Relaxed crystal structures

Mg13Ir3 (R-3c), relaxed in r2SCAN:
{"group": "R-3c", "cell": {"a": 15.983, "c": 8.436}, "sites": [["Mg", "6a", 0, 0, 0.25], ["Mg", "18d", 0.5, 0, 0], ["Mg", "18e", 0.3686, 0, 0.25], ["Mg", "36f", 0.0318, 0.1757, 0.0789], ["Ir", "18e", 0.8279, 0, 0.25]]}

CaMg4Ir (Pmma), relaxed in r2SCAN:
{"group": "Pmma", "cell": {"a": 8.743, "b": 4.234, "c": 7.487}, "sites": [["Ca", "2e", 0.25, 0, 0.4099], ["Mg", "2a", 0, 0, 0], ["Mg", "2f", 0.25, 0.5, 0.038], ["Mg", "4j", 0.0743, 0.5, 0.6998], ["Ir", "2e", 0.25, 0, 0.8061]]}

Mg2IrSn (F-43m), relaxed in r2SCAN:
{"group": "F-43m", "cell": {"a": 6.519}, "sites": [["Sn", "4a", 0, 0, 0], ["Mg", "4b", 0.5, 0.5, 0.5], ["Ir", "4c", 0.25, 0.25, 0.25], ["Mg", "4d", 0.75, 0.75, 0.75]]}

Mg2IrIn (F-43m), relaxed in r2SCAN:
{"group": "F-43m", "cell": {"a": 6.531}, "sites": [["In", "4a", 0, 0, 0], ["Mg", "4b", 0.5, 0.5, 0.5], ["Ir", "4c", 0.25, 0.25, 0.25], ["Mg", "4d", 0.75, 0.75, 0.75]]}

Mg2IrIn (P63/mmc), relaxed in r2SCAN:
{"group": "P6_3/mmc", "cell": {"a": 4.625, "c": 8.282}, "sites": [["Mg", "4f", "1/3", "2/3", 0.578], ["Ir", "2c", "1/3", "2/3", 0.25], ["In", "2b", 0, 0, 0.25]]}

CaMg4Ir (Cmcm), relaxed in r2SCAN:
{"group": "Cmcm", "cell": {"a": 4.174, "b": 16.988, "c": 7.825}, "sites": [["Ca", "4c", 0, 0.1285, 0.25], ["Ir", "4c", 0, 0.7566, 0.25], ["Mg", "4c", 0, 0.9138, 0.25], ["Mg", "4b", 0, 0.5, 0], ["Mg", "8f", 0, 0.3059, 0.062]]}

CaMg4Ir (Pmma), relaxed in PBEsol:
{"group": "Pmma", "cell": {"a": 8.725, "b": 4.211, "c": 7.426}, "sites": [["Ca", "2e", 0.25, 0, 0.4106], ["Mg", "2a", 0, 0, 0], ["Mg", "2f", 0.25, 0.5, 0.0395], ["Mg", "4j", 0.0731, 0.5, 0.6974], ["Ir", "2e", 0.25, 0, 0.8041]]}
